Relaxed crystal structures

Ag3PbZn2O6 (C2/m), relaxed in r2SCAN:
{"group": "C2/m", "cell": {"a": 5.482, "b": 9.483, "c": 6.501, "beta": 106.23}, "sites": [["Pb", "2a", 0, 0, 0], ["Zn", "4g", 0, 0.3334, 0], ["Ag", "2d", 0, 0.5, 0.5], ["Ag", "4h", 0, 0.169, 0.5], ["O", "4i", 0.4021, 0, 0.1741], ["O", "8j", 0.8846, 0.1725, 0.1741]]}

Ag3PbZn2O6 (C2/m), relaxed in r2SCANh:
{"group": "C2/m", "cell": {"a": 5.471, "b": 9.48, "c": 6.471, "beta": 106.28}, "sites": [["Pb", "2a", 0, 0, 0], ["Zn", "4g", 0, 0.3333, 0], ["Ag", "2d", 0, 0.5, 0.5], ["Ag", "4h", 0, 0.1683, 0.5], ["O", "4i", 0.3996, 0, 0.1742], ["O", "8j", 0.8866, 0.171, 0.1743]]}

Ba8Zn4TaW3O24 (Pm-3m), relaxed in r2SCAN:
{"group": "Pm-3m", "cell": {"a": 8.137}, "sites": [["Ba", "8g", 0.2497, 0.2497, 0.2497], ["Ta", "1a", 0, 0, 0], ["W", "3c", 0, 0.5, 0.5], ["Zn", "1b", 0.5, 0.5, 0.5], ["Zn", "3d", 0.5, 0, 0], ["O", "6e", 0.245, 0, 0], ["O", "6f", 0.2371, 0.5, 0.5], ["O", "12h", 0.2634, 0.5, 0]]}

Ba4Sr4Zn4TaW3O24 (P-43m), relaxed in r2SCAN:
{"group": "P-43m", "cell": {"a": 8.046}, "sites": [["Ba", "4e", 0.2499, 0.2499, 0.2499], ["Sr", "4e", 0.7514, 0.7514, 0.7514], ["Ta", "1a", 0, 0, 0], ["W", "3c", 0, 0.5, 0.5], ["Zn", "1b", 0.5, 0.5, 0.5], ["Zn", "3d", 0.5, 0, 0], ["O", "6f", 0.2465, 0, 0], ["O", "6g", 0.2388, 0.5, 0.5], ["O", "12h", 0.2616, 0.5, 0]]}

Ba8BiZn4W3O24 (Pm-3m), relaxed in r2SCAN:
{"group": "Pm-3m", "cell": {"a": 8.177}, "sites": [["Ba", "8g", 0.2509, 0.2509, 0.2509], ["Bi", "1a", 0, 0, 0], ["W", "3c", 0, 0.5, 0.5], ["Zn", "1b", 0.5, 0.5, 0.5], ["Zn", "3d", 0.5, 0, 0], ["O", "6e", 0.256, 0, 0], ["O", "6f", 0.2368, 0.5, 0.5], ["O", "12h", 0.2646, 0.5, 0]]}

NaSr7Zn8O16 (Cm), relaxed in r2SCAN:
{"group": "Cm", "cell": {"a": 11.521, "b": 6.657, "c": 11.366, "beta": 90.4}, "sites": [["Na", "2a", 0.0994, 0, 0.1325], ["Sr", "2a", 0.6053, 0, 0.1273], ["Sr", "2a", 0.3534, 0, 0.3693], ["Sr", "2a", 0.8556, 0, 0.3693], ["Sr", "4b", 0.4048, 0.2507, 0.8715], ["Sr", "4b", 0.1512, 0.2498, 0.6302], ["Zn", "2a", 0.1479, 0, 0.8759], ["Zn", "2a", 0.6482, 0, 0.8688], ["Zn", "2a", 0.3942, 0, 0.633], ["Zn", "2a", 0.8958, 0, 0.6325], ["Zn", "4b", 0.3584, 0.2492, 0.1306], ["Zn", "4b", 0.1103, 0.2474, 0.3639], ["O", "2a", 0.0244, 0, 0.7434], ["O", "2a", 0.5241, 0, 0.7417], ["O", "2a", 0.2734, 0, 0.759], ["O", "2a", 0.7736, 0, 0.7558], ["O", "4b", 0.4803, 0.2473, 0.2566], ["O", "4b", 0.2346, 0.2519, 0.2462], ["O", "2a", 0.1304, 0, 0.4585], ["O", "2a", 0.631, 0, 0.4567], ["O", "2a", 0.3872, 0, 0.0407], ["O", "2a", 0.8673, 0, 0.0392], ["O", "4b", 0.371, 0.2498, 0.5426], ["O", "4b", 0.1203, 0.2519, 0.9567]]}

NaSr5Zn6O12 (Pm), relaxed in r2SCAN:
{"group": "Pm", "cell": {"a": 5.741, "b": 9.982, "c": 11.347, "beta": 91.22}, "sites": [["Na", "2c", 0.1838, 0.1557, 0.1288], ["Sr", "1b", 0.1991, 0.5, 0.1284], ["Sr", "2c", 0.7077, 0.1668, 0.3693], ["Sr", "1b", 0.7092, 0.5, 0.3694], ["Sr", "1a", 0.8204, 0, 0.8727], ["Sr", "2c", 0.8169, 0.3331, 0.8717], ["Sr", "1a", 0.302, 0, 0.6319], ["Sr", "2c", 0.3024, 0.3327, 0.6295], ["Zn", "2c", 0.3067, 0.167, 0.8789], ["Zn", "1b", 0.3041, 0.5, 0.869], ["Zn", "2c", 0.7906, 0.1665, 0.6343], ["Zn", "1b", 0.7911, 0.5, 0.6318], ["Zn", "1a", 0.7033, 0, 0.1277], ["Zn", "2c", 0.708, 0.3276, 0.129], ["Zn", "1a", 0.2181, 0, 0.3602], ["Zn", "2c", 0.2194, 0.3294, 0.3627], ["O", "2c", 0.0533, 0.1676, 0.7441], ["O", "1b", 0.0531, 0.5, 0.7411], ["O", "2c", 0.5493, 0.1674, 0.7587], ["O", "1b", 0.5522, 0.5, 0.7562], ["O", "1a", 0.9501, 0, 0.2571], ["O", "2c", 0.9552, 0.3347, 0.2564], ["O", "1a", 0.4671, 0, 0.2471], ["O", "2c", 0.4661, 0.3358, 0.2459], ["O", "2c", 0.2588, 0.1653, 0.4573], ["O", "1b", 0.2572, 0.5, 0.4549], ["O", "2c", 0.755, 0.1657, 0.0369], ["O", "1b", 0.7582, 0.5, 0.0423], ["O", "1a", 0.742, 0, 0.5442], ["O", "2c", 0.7417, 0.3326, 0.543], ["O", "1a", 0.2474, 0, 0.9586], ["O", "2c", 0.2462, 0.3363, 0.9572]]}

NaSr5Zn6O12 (P21), relaxed in r2SCAN:
{"group": "P2_1", "cell": {"a": 11.373, "b": 5.738, "c": 9.962, "beta": 89.94}, "sites": [["Na", "2a", 0.8842, 0.1975, 0.1662], ["Sr", "2a", 0.8796, 0.2078, 0.493], ["Sr", "2a", 0.8782, 0.2077, 0.8404], ["Sr", "2a", 0.6203, 0.8078, -0.0004], ["Sr", "2a", 0.6233, 0.8088, 0.3333], ["Sr", "2a", 0.6196, 0.8064, 0.667], ["Zn", "2a", 0.6274, 0.2962, 0.1669], ["Zn", "2a", 0.6183, 0.2952, 0.5005], ["Zn", "2a", 0.6155, 0.2943, 0.832], ["Zn", "2a", 0.8836, 0.7181, 0.0032], ["Zn", "2a", 0.883, 0.7177, 0.3266], ["Zn", "2a", 0.8839, 0.7193, 0.6704], ["O", "2a", 0.4953, 0.0508, 0.168], ["O", "2a", 0.4925, 0.0507, 0.5002], ["O", "2a", 0.4903, 0.0475, 0.8318], ["O", "2a", 0.0052, 0.9642, -0.0002], ["O", "2a", 0.0082, 0.9603, 0.3341], ["O", "2a", 0.0026, 0.9685, 0.6656], ["O", "2a", 0.7882, 0.7592, 0.1657], ["O", "2a", 0.7943, 0.759, 0.4994], ["O", "2a", 0.7908, 0.761, 0.8349], ["O", "2a", 0.705, 0.2446, 0.9963], ["O", "2a", 0.7078, 0.2437, 0.3358], ["O", "2a", 0.7069, 0.2429, 0.6669]]}

NaSr5Zn6O12 (Pmn21), relaxed in r2SCAN:
{"group": "Pmn2_1", "cell": {"a": 9.967, "b": 5.739, "c": 11.377}, "sites": [["Na", "2a", 0, 0.943, 0.131], ["Sr", "4b", 0.3266, 0.9521, 0.129], ["Sr", "2a", 0, 0.4504, 0.3708], ["Sr", "4b", 0.3332, 0.4485, 0.3705], ["Zn", "2a", 0, 0.039, 0.8746], ["Zn", "4b", 0.3378, 0.0374, 0.8642], ["Zn", "2a", 0, 0.5361, 0.633], ["Zn", "4b", 0.3397, 0.5375, 0.6308], ["O", "2a", 0, 0.7931, 0.7441], ["O", "4b", 0.3339, 0.7884, 0.7444], ["O", "2a", 0, 0.2905, 0.7572], ["O", "4b", 0.3333, 0.2967, 0.7572], ["O", "2a", 0, 0.0107, 0.4593], ["O", "4b", 0.3294, 0.0074, 0.4545], ["O", "2a", 0, 0.5079, 0.0364], ["O", "4b", 0.3323, 0.5083, 0.0436]]}

NaSr5Zn6O12 (P1), relaxed in r2SCAN:
{"group": "P1", "cell": {"a": 11.268, "b": 5.85, "c": 9.995, "alpha": 88.99, "beta": 89.3, "gamma": 92.72}, "sites": [["Na", "1a", 0.8882, 0.2279, 0.1927], ["Na", "1a", 0.1176, 0.6525, 0.8169], ["Sr", "1a", 0.8821, 0.1708, 0.4988], ["Sr", "1a", 0.1203, 0.6873, 0.5125], ["Sr", "1a", 0.8758, 0.1435, 0.8375], ["Sr", "1a", 0.1168, 0.6977, 0.1725], ["Sr", "1a", 0.6061, 0.8326, 0.9924], ["Sr", "1a", 0.3883, 0.3109, 0.0005], ["Sr", "1a", 0.6262, 0.8332, 0.326], ["Sr", "1a", 0.3777, 0.3094, 0.6653], ["Sr", "1a", 0.612, 0.8241, 0.662], ["Sr", "1a", 0.3839, 0.3087, 0.3333], ["Zn", "1a", 0.631, 0.3179, 0.1693], ["Zn", "1a", 0.3681, 0.7968, 0.8328], ["Zn", "1a", 0.6235, 0.3159, 0.4992], ["Zn", "1a", 0.3827, 0.7938, 0.4961], ["Zn", "1a", 0.6179, 0.3226, 0.822], ["Zn", "1a", 0.3826, 0.7937, 0.1676], ["Zn", "1a", 0.8342, 0.5716, 0.986], ["Zn", "1a", 0.1285, 0.2708, 0.9991], ["Zn", "1a", 0.886, 0.6846, 0.3519], ["Zn", "1a", 0.1141, 0.1922, 0.6715], ["Zn", "1a", 0.8777, 0.6721, 0.672], ["Zn", "1a", 0.1168, 0.2048, 0.3379], ["O", "1a", 0.4949, 0.062, 0.1646], ["O", "1a", 0.5027, 0.5592, 0.8287], ["O", "1a", 0.4929, 0.0588, 0.4965], ["O", "1a", 0.5098, 0.5573, 0.4961], ["O", "1a", 0.4882, 0.0592, 0.8325], ["O", "1a", 0.5116, 0.5599, 0.1658], ["O", "1a", 0.9881, 0.4395, 0.003], ["O", "1a", 0.0081, 0.9398, 0.3331], ["O", "1a", 0.9846, 0.422, 0.6703], ["O", "1a", 0.0053, 0.9261, 0.6816], ["O", "1a", 0.9999, 0.4494, 0.3433], ["O", "1a", 0.7886, 0.9136, 0.1202], ["O", "1a", 0.7969, 0.6726, 0.1765], ["O", "1a", 0.2079, 0.2487, 0.8348], ["O", "1a", 0.788, 0.7554, 0.5054], ["O", "1a", 0.2076, 0.2504, 0.5037], ["O", "1a", 0.7817, 0.7465, 0.8325], ["O", "1a", 0.2059, 0.2532, 0.1663], ["O", "1a", 0.7116, 0.3037, 0.9894], ["O", "1a", 0.2879, 0.729, 0.0051], ["O", "1a", 0.7139, 0.2542, 0.3366], ["O", "1a", 0.2922, 0.731, 0.6638], ["O", "1a", 0.7116, 0.2361, 0.6664], ["O", "1a", 0.2895, 0.7324, 0.333]]}
